Relaxed structures: P41212 SiO2(101) on P63/mmc GaS(0001)

2 cells of SiO2(101) on 7 of GaS(0001), with [11-1] along [5-4-10]; the film is strained by −3.1% and −4.4% in the plane and −0.5% along its normal. The learned potential PET-MAD placed the film on the substrate, for up to three pairs of terminations. DFT then relaxed up to 6 Å on each side of the interface, with the rest of the substrate held and the rest of the film rigid, and the same atoms of each slab alone.

The interface (42 Ga, 80 O, 42 S and 40 Si atoms), relaxed in r2SCAN+rVV10:
204
Lattice="-1.7892 9.2969 0 -7.1568 -6.198 0 0 0 56" pbc="T T F"
S -7.157 -4.129 7.553
S -5.368 -1.03 7.553
S -1.789 -1.03 7.553
S -7.157 2.069 7.553
S -3.578 2.069 7.553
S -5.367 5.168 7.553
S -1.789 5.168 7.553
Ga -7.157 -2.063 8.633
Ga -3.579 -2.063 8.633
Ga -5.368 1.036 8.633
Ga -1.789 1.036 8.633
Ga -7.157 4.135 8.633
Ga -3.579 4.135 8.633
Ga -1.789 7.234 8.633
Ga -7.155 -2.067 11.079
Ga -3.576 -2.066 11.079
Ga -5.366 1.032 11.079
Ga -1.787 1.032 11.079
Ga -7.155 4.131 11.079
Ga -3.576 4.131 11.079
Ga -1.787 7.23 11.079
S -7.157 -4.132 12.155
S -5.368 -1.033 12.155
S -1.789 -1.033 12.155
S -7.157 2.066 12.155
S -3.578 2.066 12.155
S -5.368 5.165 12.155
S -1.789 5.165 12.155
S -7.157 -2.066 15.306
S -3.578 -2.066 15.306
S -5.368 1.033 15.306
S -1.789 1.033 15.306
S -7.157 4.132 15.306
S -3.578 4.132 15.306
S -1.789 7.231 15.306
Ga -7.157 -4.132 16.38
Ga -5.368 -1.033 16.38
Ga -1.789 -1.033 16.38
Ga -7.157 2.066 16.38
Ga -3.578 2.066 16.38
Ga -5.368 5.165 16.38
Ga -1.789 5.165 16.38
Ga -7.157 -4.132 18.817
Ga -5.368 -1.033 18.817
Ga -1.789 -1.033 18.817
Ga -7.157 2.066 18.817
Ga -3.578 2.066 18.817
Ga -5.368 5.165 18.817
Ga -1.789 5.165 18.817
S -7.157 -2.066 19.89
S -3.578 -2.066 19.89
S -5.368 1.033 19.89
S -1.789 1.033 19.89
S -7.157 4.132 19.89
S -3.578 4.132 19.89
S -1.789 7.231 19.89
S -7.157 -4.132 23.041
S -5.368 -1.033 23.041
S -1.789 -1.033 23.041
S -7.157 2.066 23.041
S -3.578 2.066 23.041
S -5.368 5.165 23.041
S -1.789 5.165 23.041
Ga -3.588 4.128 24.031
Ga -1.786 7.237 24.038
Ga -7.14 -2.103 24.076
Ga -3.569 -2.06 24.057
Ga -5.366 1.048 24.069
Ga -7.187 4.143 24.111
Ga -1.771 1.047 24.445
Ga -3.643 -2.081 26.448
Ga -3.612 4.222 26.399
Ga -1.709 7.126 26.426
Ga -7.096 -2.038 26.521
Ga -5.389 1.043 26.491
Ga -7.106 4.116 26.631
Ga -1.949 0.941 27.336
S -1.732 -1.344 27.459
S -3.793 2.282 27.534
S -1.772 5.102 27.494
S -5.339 -0.98 27.61
S -5.361 5.221 27.592
S -7.201 2.019 27.694
S -7.092 -4.051 27.9
O -2.385 0.74 29.17
O -5.618 3.145 29.762
O -3.304 -1.737 30.037
O -7.836 0.366 30.012
Si -6.959 -3.469 30.159
Si -6.667 1.687 30.176
O -5.481 -2.93 30.263
Si -2.447 -0.383 30.289
O -3.083 4.922 30.252
O -0.814 3.914 30.356
O -5.376 0.774 30.559
Si -4.443 3.977 30.63
O -2.74 8.357 30.596
Si -1.536 5.344 30.731
O -7.228 -4.727 31.088
Si -4.088 -2.707 31.051
O -7.436 2.481 31.386
O -5.285 5.137 31.373
O -3.034 0.331 31.64
O -3.858 2.816 31.599
Si -1.784 9.204 31.565
Si -4.334 1.267 31.72
O -1.395 5.597 32.357
O -4.18 -2.008 32.504
O -0.616 -0.267 33.029
O -5.216 1.143 33.059
O -4.826 -4.019 33.947
Si -1.259 5.081 33.907
Si -3.952 -2.674 33.964
O -2.124 3.729 33.952
O -6.897 -1.478 34.37
O -4.213 6.269 34.37
Si -1.096 0.304 34.452
O -2.435 1.192 34.507
Si -5.569 1.853 34.452
O -6.908 2.741 34.507
O -7.059 -4.923 34.932
O -4.375 2.824 34.932
Si -2.773 2.694 34.987
Si -7.246 4.243 34.987
O -4.438 -1.618 35.07
O -1.755 6.129 35.07
Si -5.848 -0.962 35.481
O -1.244 -0.91 35.492
O -5.716 0.639 35.492
Si -3.164 6.786 35.481
O -2.225 3.04 36.467
O -6.698 4.589 36.467
O -6.274 -1.415 36.968
O -3.59 6.332 36.968
O -3.058 1.078 37.939
O -7.531 2.628 37.939
Si -2.173 2.418 37.952
Si -6.646 3.968 37.952
Si -6.49 -0.804 38.447
O -0.661 2.062 38.366
O -5.134 3.611 38.366
Si -3.806 6.943 38.447
O -3.356 -1.466 38.503
O -7.829 0.084 38.503
O -5.295 0.166 38.928
O -2.612 7.914 38.928
Si -3.694 0.036 38.983
Si -8.167 1.585 38.983
O -5.359 -4.276 39.066
O -2.675 3.472 39.066
Si -6.769 -3.619 39.477
O -6.637 -2.018 39.488
Si -4.085 4.128 39.477
O -3.953 5.729 39.488
O -3.146 0.382 40.463
O -7.619 1.932 40.463
O -7.195 -4.073 40.964
O -4.511 3.675 40.964
O -3.979 -1.579 41.935
Si -3.094 -0.239 41.948
Si -7.567 1.31 41.948
O -1.295 6.168 41.935
Si -7.411 -3.462 42.444
O -1.581 -0.596 42.362
O -6.054 0.954 42.362
Si -4.727 4.285 42.444
O -1.593 3.624 42.499
O -6.066 5.174 42.499
O -6.216 -2.491 42.924
O -3.532 5.256 42.924
Si -4.615 -2.622 42.979
Si -1.931 5.126 42.979
O -3.596 0.814 43.062
O -8.069 2.363 43.062
Si -0.539 -0.08 43.485
Si -5.012 1.469 43.485
O -0.394 1.525 43.502
O -4.867 3.074 43.502
O -3.959 -2.332 44.4
O -1.275 5.415 44.4
O -0.953 -0.472 45.007
O -5.426 1.078 45.007
Si -3.521 -2.799 45.87
Si -7.994 -1.25 45.87
O -6.436 -1.548 45.96
O -3.753 6.2 45.96
O -1.688 3.523 46.136
O -6.161 5.072 46.136
Si -0.965 -0.063 46.571
Si -5.438 1.487 46.571
Si -2.641 2.465 46.73
Si -7.114 4.015 46.73
O -6.883 -5.167 46.784
O -4.199 2.58 46.784
O -3.988 -1.688 46.9
O -2.205 0.969 46.909
O -6.678 2.518 46.909
O -1.304 6.059 46.9
Si -5.547 -1.411 47.389
Si -2.864 6.336 47.389
O -5.467 0.268 47.572
O -2.783 8.016 47.572
O -6.07 -2.395 48.455
O -3.386 5.352 48.455

The strained slab of P41212 SiO2(101) alone (80 O and 40 Si atoms), relaxed in r2SCAN+rVV10:
120
Lattice="-1.7892 9.2969 0 -7.1568 -6.198 0 0 0 33.6" pbc="T T F"
O -2.973 0.776 7.143
O -5.71 2.955 7.864
O -2.847 -1.812 8.24
Si -2.467 -0.175 8.23
O -7.951 0.509 8.159
O -3.054 4.825 8.333
O -5.312 -2.666 8.397
O -0.822 -0.266 8.475
Si -6.693 1.663 8.511
O -7.854 -2.141 8.617
Si -4.465 3.853 8.656
Si -6.706 -3.12 8.916
O -5.514 0.641 8.889
Si -1.599 5.428 8.869
Si -3.824 -2.672 9.135
O -5.317 5.056 9.319
O -6.918 -4.432 9.725
O -7.456 2.525 9.668
O -3.905 2.751 9.684
Si -7.127 -6.096 9.757
O -3.013 0.272 9.766
Si -4.312 1.178 9.861
O -1.447 5.649 10.509
O -4.061 -2.077 10.622
O -0.681 -0.276 11.145
O -5.133 1.113 11.253
Si -1.256 5.09 12.049
O -4.817 -4.017 12.093
Si -3.929 -2.68 12.11
O -2.103 3.724 12.089
O -6.884 -1.482 12.515
O -4.2 6.265 12.515
Si -1.083 0.3 12.596
Si -5.556 1.849 12.596
O -2.422 1.188 12.652
O -6.895 2.737 12.652
O -7.045 -4.927 13.077
Si -2.76 2.69 13.132
O -4.362 2.82 13.077
Si -7.233 4.239 13.132
O -4.425 -1.622 13.215
O -1.741 6.125 13.215
Si -5.835 -0.966 13.626
O -1.23 -0.914 13.637
O -5.703 0.635 13.637
Si -3.151 6.782 13.626
O -2.212 3.036 14.611
O -6.685 4.585 14.611
O -6.261 -1.419 15.113
O -3.577 6.328 15.113
O -3.045 1.074 16.084
Si -2.16 2.414 16.097
O -7.518 2.624 16.084
Si -6.633 3.964 16.097
O -0.647 2.058 16.511
O -5.12 3.607 16.511
O -3.342 -1.47 16.648
Si -6.477 -0.808 16.592
O -7.815 0.08 16.648
Si -3.793 6.939 16.592
Si -3.681 0.032 17.128
O -5.282 0.162 17.073
Si -8.154 1.581 17.128
O -2.598 7.91 17.073
O -5.346 -4.28 17.211
O -2.662 3.468 17.211
Si -6.755 -3.623 17.622
O -6.624 -2.022 17.633
Si -4.072 4.124 17.622
O -3.94 5.725 17.633
O -3.132 0.378 18.607
O -7.605 1.928 18.607
O -7.181 -4.077 19.109
O -4.498 3.671 19.109
O -3.966 -1.583 20.08
Si -3.08 -0.243 20.093
Si -7.553 1.306 20.093
O -1.282 6.164 20.08
O -1.568 -0.6 20.507
O -6.041 0.95 20.507
Si -7.397 -3.466 20.588
O -1.579 3.62 20.644
Si -4.714 4.282 20.588
O -6.052 5.17 20.644
Si -4.601 -2.626 21.124
O -6.203 -2.495 21.069
Si -1.918 5.122 21.124
O -3.519 5.252 21.069
O -3.583 0.81 21.207
O -8.056 2.359 21.207
Si -0.525 -0.084 21.63
Si -4.998 1.465 21.63
O -0.381 1.521 21.647
O -4.854 3.07 21.647
O -3.945 -2.336 22.544
O -1.261 5.411 22.544
O -0.94 -0.476 23.152
O -5.413 1.074 23.152
Si -3.508 -2.803 24.014
Si -7.981 -1.254 24.014
O -6.423 -1.552 24.105
O -3.739 6.196 24.105
O -1.675 3.519 24.28
O -6.147 5.068 24.28
Si -0.951 -0.067 24.716
Si -5.424 1.483 24.716
O -6.87 -5.171 24.929
Si -2.628 2.461 24.874
O -4.186 2.576 24.929
Si -7.101 4.011 24.874
O -3.975 -1.692 25.045
O -1.291 6.055 25.045
O -2.192 0.965 25.054
O -6.665 2.514 25.054
Si -5.534 -1.415 25.534
Si -2.85 6.332 25.534
O -5.454 0.264 25.717
O -2.77 8.012 25.717
O -6.056 -2.399 26.6
O -3.373 5.348 26.6
